Relaxed structures: amorphous Si65Al18Na17 oxide

A learned potential made each cell by melting and quenching, and DFT then relaxed it at 0 K.

A cell of the glass, with its volume free (Al7Na7O64Si25), relaxed in r2SCAN+rVV10:
103
Lattice="11.5589 0 0 0 11.5589 0 0 0 11.5589" pbc="T T T"
O 2.941 1.29 0.023
O 9.293 7.419 0.038
O 9.204 2.103 0.46
O 2.616 10.332 0.587
O 4.657 8.721 0.826
O 5.069 11.258 0.777
O 11.479 7.818 0.876
Si 3.461 0.123 1.005
Si 10.006 7.5 1.53
O 6.975 9.46 1.547
Si 5.416 9.886 1.682
Si 8.855 1.382 1.831
O 8.671 11.32 1.77
O 9.459 8.799 2.296
O 9.896 6.186 2.426
Si 8.295 9.897 2.4
O 7.534 2.046 2.468
O 3.364 0.469 2.552
O 10.104 1.507 2.864
O 1.088 2.111 2.983
O 0.534 4.926 3.185
O 4.945 10.182 3.165
Si 11.535 1.079 3.379
O 0.259 11.014 3.413
Si 10.61 5.33 3.612
O 5.463 3.269 3.672
Si 6.638 2.16 3.798
Si 4.301 0.223 3.915
Al 1.417 3.587 3.867
O 9.67 4.023 3.907
O 7.965 9.867 3.987
O 5.903 0.732 4.064
O 3.019 4.164 4.218
O 3.62 1.615 4.632
Si 4.166 3.121 4.66
O 7.626 2.648 5.009
O 10.639 6.227 4.981
Si 0.002 10.771 5.021
O 11.321 0.927 5.141
Na 5.753 9.332 5.065
O 3.812 10.815 5.171
Si 8.853 3.666 5.278
O 0.713 3.331 5.447
Si 8.691 9.439 5.398
O 10.24 9.966 5.377
Na 2.223 6.052 5.469
O 8.676 7.824 5.602
O 1.258 10.231 5.84
O 8.426 5.119 5.869
O 3.184 8.364 5.89
Si 9.403 6.43 6.063
Si 2.86 9.93 6.084
Si 11.353 2.31 6.21
O 4.678 3.373 6.198
O 9.833 2.847 6.311
O 7.754 10.147 6.464
O 4.408 5.935 6.711
Al 4.167 7.59 7.189
Si 4.176 4.456 7.292
O 5.616 8.499 7.313
O 0.389 1.633 7.52
O 2.547 4.342 7.507
O 9.978 6.479 7.537
O 3.124 10.359 7.645
Al 6.821 9.619 7.841
Na 6.088 2.031 8.189
O 2.897 7.526 8.417
O 5.772 10.993 8.365
O 10.616 11.065 8.375
O 4.833 4.031 8.703
O 0.231 4.464 8.721
O 7.209 5.394 8.744
Si 4.213 10.872 8.743
Si 11.451 0.805 8.843
Na 0.991 9.236 8.833
Si 1.792 4.278 8.946
Al 10.6 5.702 8.952
O 8 9.259 9.073
O 3.814 0.851 9.158
O 8 2.794 9.427
Al 9.379 10.308 9.455
O 1.296 0.354 9.606
O 2.082 2.869 9.713
Al 5.704 5.164 9.712
O 10.669 1.808 9.808
Si 7.956 4.383 9.817
Si 3.15 6.813 9.841
O 11.382 7.015 9.811
Si 2.517 1.363 10.008
O 2.354 5.41 9.978
O 4.738 6.564 10.049
O 4.089 9.872 10.032
O 9.47 4.922 10.062
Na 7.622 7.299 10.075
O 8.508 0.047 10.193
Al 9 1.667 10.322
O 10.602 9.439 10.389
Na 6.608 10.712 10.664
Si 10.77 7.955 10.934
O 6.796 4.57 10.977
O 2.585 7.892 10.953
Na 11.028 3.577 11.224
Si 3.456 9.169 11.379

A cell of the glass, with its volume free (Al6Na6O60Si24), relaxed in r2SCAN+rVV10:
96
Lattice="11.0331 0 0 0 11.0331 0 0 0 11.0331" pbc="T T T"
O 5.822 6.093 0.19
Si 2.695 9.424 0.234
O 8.141 7.46 0.315
O 2.042 7.927 0.27
O 2.005 2.698 0.387
Si 2.827 4.044 0.451
O 1.797 10.695 0.539
Si 1.182 6.577 0.575
O 10.758 1.188 1.028
Si 5.526 9.353 1.049
O 6.286 10.76 1.048
O 4.323 3.787 1.051
Si 9.289 1.796 1.157
O 2.081 5.325 1.207
Si 6.896 6.874 1.16
O 3.933 9.435 1.318
O 0.115 6.996 1.689
O 9.388 3.319 1.754
O 6.187 8.137 1.928
O 8.413 0.901 2.213
O 6.018 1.992 2.247
Si 6.834 0.587 2.317
O 7.395 5.831 2.25
Si 4.913 3.14 2.407
Na 0.87 0.043 2.961
O 3.582 2.573 3.128
Si 10.572 6.948 3.242
Si 9.567 3.854 3.301
O 5.524 4.321 3.329
O 10.221 5.344 3.374
Na 2.136 5.553 3.381
O 6.568 10.637 3.548
Si 6.947 5.035 3.587
O 9.478 8.016 3.587
O 8.059 3.944 3.933
Na 7.338 8.335 3.859
O 10.366 2.798 4.186
O 0.902 7.201 4.204
Si 3.284 1.782 4.501
O 1.718 1.516 4.63
O 4.175 0.487 4.713
O 6.861 6.178 4.715
O 4.9 8.673 4.735
O 3.847 5.988 4.898
O 1.088 9.805 4.86
Al 5.458 10.354 4.858
O 1.558 4.31 5.108
Na 9.683 9.654 5.169
Al 0.676 2.833 5.265
Si 1.236 8.318 5.384
Si 4.257 7.432 5.557
O 3.689 2.869 5.721
Al 3.087 4.638 5.764
O 2.743 7.955 6.103
O 6.653 10.566 6.154
Si 7.022 6.538 6.304
O 8.314 7.491 6.446
Na 1.748 0.116 6.634
O 5.488 7.037 6.635
O 0.151 8.17 6.611
O 0.491 2.266 6.915
O 5.987 2.998 6.898
Al 4.512 2.151 7.129
O 7.407 5.161 7.099
O 4.614 0.495 7.446
O 3.146 5.115 7.445
Al 9.843 7.35 7.352
Si 6.057 10.813 7.62
O 10.627 5.822 7.773
Si 6.694 3.984 7.892
Na 1.841 6.943 8.143
O 5.576 9.348 8.137
O 9.443 1.564 8.323
Si 10.966 2.172 8.417
O 3.73 2.752 8.545
O 7.033 0.576 8.682
Si 3.715 4.312 8.691
O 5.415 4.799 8.836
O 7.525 3.214 9.003
O 9.421 7.971 8.956
O 7.051 6.837 9.065
Si 8.106 1.692 9.214
O 10.895 3.615 9.211
Si 10.566 5.188 9.25
O 4.4 7.185 9.176
O 0.833 1.182 9.307
Si 4.718 8.793 9.338
Si 5.667 6.278 9.632
O 3.33 9.522 9.735
Si 8.503 7.017 9.832
O 9.124 5.505 9.934
O 3.112 4.813 10.064
O 0.619 6.029 10.184
O 5.741 8.825 10.578
O 8.452 1.667 10.789
Al 1.137 1.217 11.025

A cell of the glass, with its volume free (Al7Na7O64Si25), relaxed in r2SCAN+rVV10:
103
Lattice="11.6508 0 0 0 11.6508 0 0 0 11.6508" pbc="T T T"
O 11.157 5.486 0.03
Si 2.774 0.271 0.309
O 3.665 1.66 0.284
O 4.316 7.15 0.296
O 1.176 0.482 0.429
O 0.338 8.813 0.698
Al 9.817 4.795 0.827
O 9.449 9.575 0.784
O 3.205 10.769 1.322
O 6.474 7.641 1.431
Na 1.222 4.786 1.634
O 10.587 3.369 1.704
Si 10.724 9.157 1.676
Al 4.852 7.333 2.044
O 9.163 5.155 2.496
O 10.38 7.815 2.543
O 3.885 8.591 2.693
O 11.211 10.292 2.719
Si 3.413 10.107 2.794
O 4.923 5.847 2.912
Na 7.223 6.028 2.9
Si 9.723 3.72 3.027
O 8.481 2.702 3.26
O 7.003 0.455 3.441
O 2.303 5.496 3.464
O 4.536 11.038 3.514
O 2.049 10.196 3.65
O 6.728 9.594 3.94
Si 3.784 5.377 4.003
Si 0.486 10.186 4.087
Si 6.003 11.035 4.141
Si 7.647 1.722 4.214
Si 10.431 7.856 4.167
O 10.59 3.82 4.457
O 4.216 3.876 4.549
O 0.168 8.597 4.6
O 9.163 8.714 4.696
O 10.39 6.405 4.845
O 6.386 2.406 4.913
Si 7.57 8.735 5.002
Na 1.804 7.013 5.08
O 7.006 7.237 5.05
O 0.087 11.172 5.225
O 8.716 1.2 5.334
O 4.062 6.417 5.297
Na 11.548 1.656 5.438
Si 5.428 3.51 5.57
Si 10.759 5.017 5.571
O 5.874 11.283 5.757
O 6.313 4.81 5.877
Al 5.693 6.423 5.91
O 0.622 5.166 6.166
O 7.469 9.386 6.497
O 9.678 4.791 6.768
Na 10.395 10.214 6.798
Si 8.717 1.299 6.958
O 4.807 2.897 6.956
Na 8.418 6.832 7.034
Si 6.678 10.715 7.057
O 10.233 1.078 7.447
O 8.116 2.749 7.388
O 0.603 2.91 7.373
O 7.83 0.097 7.539
Si 1.152 4.412 7.559
O 5.903 6.939 7.584
O 2.772 4.406 7.686
O 10.186 8.059 7.677
Si 8.991 3.958 8.023
Si 4.083 3.598 8.212
O 5.815 10.431 8.358
Al 11.173 2.133 8.504
O 8.03 5.067 8.744
O 0.531 5.223 8.791
O 5.07 4.708 8.905
Si 5.372 6.285 8.927
O 10.048 3.357 9.048
Si 10.125 8.127 9.232
Na 3.812 9.682 9.198
O 3.731 2.497 9.343
O 4.034 7.071 9.42
O 0.421 1.319 9.692
O 9.809 9.59 9.821
O 9.083 7.107 9.964
O 0.002 7.739 9.971
Al 6.282 10.842 10.062
O 5.662 0.824 10.209
Si 8.082 5.86 10.167
O 6.513 6.578 10.194
O 0.677 10.376 10.186
Si 4.181 1.334 10.372
Al 0.462 5.904 10.353
O 3.189 11.611 10.362
O 2.398 8.537 10.687
O 5.591 9.385 10.732
Si 0.22 0.207 10.789
Si 3.172 7.099 10.814
Si 0.837 8.925 10.832
O 7.839 10.977 10.762
O 2.086 5.965 11.021
Si 9.285 10.493 11.084
O 10.337 0.066 11.26
O 8.388 5.008 11.456
Al 5.964 7.917 11.472

A cell of the glass, with its volume free (Al7Na5O61Si24), relaxed in r2SCAN+rVV10:
97
Lattice="11.0761 0 0 0 11.0761 0 0 0 11.0761" pbc="T T T"
Si 7.605 7.619 0.221
Si 5.948 3.311 0.404
O 2.995 3.779 0.409
O 0.832 5.483 0.419
O 7.461 2.859 0.681
Si 1.997 8.834 0.801
Si 3.359 2.293 0.862
O 4.979 2.189 1.069
Si 5.122 6.099 1.072
O 6.303 7.198 1.112
O 5.72 4.636 1.317
O 8.613 8.196 1.386
O 7.085 10.325 1.437
O 9.664 3.884 1.544
Al 10.663 5.247 1.503
O 2.613 10.122 1.563
O 0.129 0.436 1.995
Si 8.401 3.028 1.984
O 1.614 7.79 1.989
O 3.926 6.406 2.125
O 2.626 1.821 2.23
Na 4.867 9.745 2.208
Si 7.999 9.344 2.379
Al 1.802 0.288 2.519
O 8.822 1.56 2.479
Si 9.931 0.518 2.981
O 10.467 6.036 2.996
Si 2.678 7.044 2.954
O 9.179 10.147 3.115
O 7.538 3.652 3.25
O 6.872 8.75 3.4
O 6.509 6.095 3.676
O 1.863 5.914 3.797
Na 2.889 3.506 3.927
O 3.321 8.191 3.923
Si 6.598 4.565 4.173
O 1.708 11.052 4.242
Si 0.262 5.854 4.323
O 10.38 1.006 4.489
Si 6.754 7.515 4.483
O 5.052 4.038 4.618
O 0.137 4.331 4.916
Si 0.75 0.779 5.25
O 8.103 7.39 5.256
O 5.437 7.812 5.378
O 10.922 6.893 5.465
Si 3.849 8.098 5.497
O 1.392 2.228 5.621
O 7.049 4.432 5.78
Na 1.088 8.78 5.801
Si 0.803 3.631 6.238
O 2.867 7.018 6.182
Na 8.613 2.603 6.254
Si 5.453 4.214 6.27
Al 9.439 7.429 6.303
O 3.489 9.451 6.3
O 9.888 9.074 6.614
O 0.46 11.036 6.62
O 2.014 4.469 6.807
O 5.241 2.888 7.148
O 4.724 5.361 7.063
O 10.676 3.329 7.303
O 9.024 0.471 7.434
Al 3.05 5.746 7.352
Si 10.174 10.442 7.36
O 8.985 6.56 7.731
Al 3.095 9.131 7.977
O 7.449 2.418 8.308
O 1.46 8.523 8.294
O 4.127 7.816 8.542
Si 5.882 2.507 8.598
O 10.565 10.115 8.934
O 5.108 1.151 8.965
Al 8.539 1.232 8.952
Si 10.668 3.401 8.973
O 3.169 10.469 9.027
O 2.609 5.833 9.197
Si 9.423 6.309 9.23
O 9.939 4.784 9.407
Si 0.319 8.776 9.396
O 9.948 2.078 9.539
O 1.102 3.392 9.498
O 10.527 7.442 9.632
Si 3.621 7.025 9.817
Si 4.121 0.292 9.896
O 5.66 3.498 9.892
O 7.691 0.32 10.133
O 7.154 8.844 10.34
Al 1.879 4.621 10.435
O 8.283 6.447 10.429
Na 0.577 0.732 10.47
O 4.671 6.116 10.606
O 3.056 1.197 10.761
O 3.057 8.052 10.938
O 0.793 9.271 10.895
Si 6.798 10.344 10.886
O 5.167 10.536 10.863

A cell of the glass, with its volume free (Al7Na7O62Si24), relaxed in r2SCAN+rVV10:
100
Lattice="11.1793 0 0 0 11.1793 0 0 0 11.1793" pbc="T T T"
Si 9.664 7.227 0.111
Si 5.978 0.273 0.21
Si 7.132 8.567 0.223
Si 1.134 0.279 0.296
O 6.82 10.118 0.508
Al 1.702 4.499 0.591
O 8.823 5.974 0.673
Na 9.48 3.775 0.973
Na 5.214 3.91 0.98
O 1.975 6.164 0.969
O 4.355 7.11 0.965
O 2.027 1.265 1.197
O 10.534 7.81 1.355
O 0.346 10.518 1.448
O 5.745 1.165 1.525
Al 9.896 0.28 1.634
O 6.934 7.809 1.613
O 10.707 1.88 1.68
Si 2.986 7.007 1.88
O 2.318 8.466 1.992
O 1.576 3.639 2.07
Al 7.782 6.36 2.09
Si 1.042 2.148 2.224
O 6.969 4.868 2.379
Al 1.159 9.481 2.835
Si 10.344 7.414 2.964
Si 5.628 1.275 3.147
O 9.075 11.127 3.074
O 11.068 5.967 3.201
O 3.421 6.239 3.253
O 8.787 7.173 3.293
O 5.617 2.891 3.438
O 4.154 0.686 3.534
O 8.221 2.748 3.475
Na 7.478 9.311 3.496
Si 7.017 3.812 3.619
O 1.146 1.577 3.738
O 11.091 8.628 3.678
O 6.725 0.458 3.955
O 2.16 10.233 3.999
Al 8.409 1.144 4.211
O 4.703 9.331 4.394
Si 3.635 10.586 4.4
O 11.152 3.663 4.47
Si 0.142 5.245 4.63
Si 3.147 5.955 4.833
Si 0.293 2.162 5.037
O 7.049 4.657 4.969
Na 3.188 2.287 5.102
O 1.602 5.718 5.135
O 10.02 1.375 5.282
O 3.876 4.595 5.392
O 6.38 7.486 5.404
Si 4.982 8.237 5.601
O 10.279 5.769 5.734
O 3.714 7.221 5.666
O 3.646 11.173 5.946
O 7.711 1.411 6.122
Al 6.944 5.953 6.095
O 1.199 2.085 6.317
O 5.245 2.756 6.506
Si 4.642 4.263 6.812
Al 9.293 1.82 6.906
O 9.413 3.508 6.88
Si 9.594 5.075 7.037
O 4.961 9.119 6.988
Si 6.439 1.795 7.075
O 5.674 5.405 7.187
Si 4.474 10.639 7.226
O 8.245 5.931 7.27
O 5.714 0.424 7.559
Na 1.231 0.828 8.068
O 3.59 4.128 8.057
O 9.783 0.902 8.349
O 7.177 2.575 8.276
O 10.594 5.205 8.297
O 3.408 10.68 8.468
Na 6.855 5.714 9.173
O 1.821 5.819 9.172
Si 3.208 4.963 9.395
Si 0.253 5.549 9.581
O 4.395 6.064 9.674
Si 7.354 2.639 9.907
Si 9.837 1.111 9.972
O 3.557 8.532 10.049
Si 3.453 10.144 9.997
O 10.774 6.961 10.133
O 8.984 2.506 10.221
O 0.309 1.078 10.294
O 6.683 1.203 10.314
O 6.098 7.908 10.303
O 6.736 3.924 10.546
Si 4.586 7.384 10.572
O 1.978 10.387 10.602
O 3.058 4.042 10.713
O 0.238 4.473 10.784
O 8.612 8.354 10.757
O 4.542 10.934 10.836
O 9.331 0.116 11.145
Na 1.293 8.149 11.061

A cell of the glass, with its volume free (Al7Na7O64Si25), relaxed in r2SCAN+rVV10:
103
Lattice="11.2586 0 0 0 11.2586 0 0 0 11.2586" pbc="T T T"
O 8.615 10.879 -0.001
O 0.747 7.288 0.123
Si 10.192 0.039 0.166
O 3.777 3.516 0.162
O 5.313 6.326 0.373
O 7.737 4.541 0.557
O 6.208 2.48 1.12
O 8.827 2.267 1.255
O 2.874 5.937 1.264
O 6.474 9.869 1.323
Si 7.568 3.232 1.51
Na 1.666 3.546 1.518
Al 4.675 3.143 1.603
O 10.485 0.221 1.749
Si 4.439 6.006 1.697
Na 11.115 6.713 2.289
O 3.497 2.097 2.382
O 4.9 4.653 2.427
Al 9.178 1.102 2.522
Na 0.737 9.898 2.586
Si 6.493 10.559 2.822
O 7.75 0.258 2.876
O 4.485 7.187 2.878
O 5.108 0.118 3.029
O 7.599 3.686 3.06
O 0.709 4.824 3.065
Si 3.871 1.025 3.502
O 2.611 0.002 3.833
O 10.827 8.418 3.834
O 6.654 9.508 4.045
O 9.416 1.875 4.08
Na 6.676 7.17 4.185
Si 3.545 7.363 4.208
O 2.604 8.713 4.182
Si 8.448 3.156 4.327
Si 1.416 4.993 4.448
O 2.584 6.133 4.494
O 9.441 4.342 4.697
O 4.18 1.843 4.886
O 2.168 3.66 5.021
Si 2.753 10.121 5.008
Si 10.012 8.291 5.176
O 9.22 6.795 5.267
O 4.642 7.524 5.414
O 7.327 2.936 5.483
O 9.013 9.542 5.5
Al 7.329 10.018 5.628
O 0.353 5.417 5.685
Si 9.978 5.414 5.732
O 4.247 10.105 5.65
Si 3.234 2.77 5.831
Na 9.965 0.411 5.928
O 7.355 0.403 6.284
O 1.798 10.461 6.258
Si 4.836 8.793 6.449
O 10.834 8.103 6.611
Si 7.321 1.93 6.747
O 4.19 3.783 6.705
O 6.368 9.057 6.727
O 2.373 1.851 6.829
O 9.568 4.851 7.227
Al 2.493 0.27 7.5
O 8.799 2.198 7.475
O 3.816 8.481 7.673
O 6.206 2.442 7.832
Na 1.487 4.552 7.764
Si 10.119 8.211 8.045
Si 4.938 3.466 8.126
Si 9.593 3.483 8.11
O 8.508 8.078 8.087
O 11.116 2.998 8.344
O 3.99 11.199 8.368
O 10.532 9.675 8.621
O 1.138 0.261 8.776
O 3.807 2.664 8.959
O 5.323 4.766 8.962
O 10.693 7.043 9.006
O 5.919 7.465 8.951
Si 3.359 8.529 9.203
O 1.795 9.004 9.227
Si 7.464 7.662 9.262
Si 0.612 10.074 9.424
Al 0.435 1.815 9.493
O 8.826 3.776 9.525
O 7.903 6.201 9.809
O 3.426 6.997 9.826
Al 5.155 6.216 9.901
Si 4.594 11.004 9.856
O 1.233 5.335 9.96
O 6.234 11.003 10.143
Na 7.849 1.7 10.246
Si 11.234 6.317 10.328
O 4.142 9.479 10.257
O 10.322 1.251 10.371
O 1.695 2.31 10.535
Si 3.303 2.341 10.457
O 7.619 8.694 10.496
Si 8.615 5.011 10.576
O 3.938 0.869 10.829
Al 2.245 6.368 11.017
O 0.133 10.245 10.969
O 10.057 5.528 11.114
Si 7.192 10.089 11.152
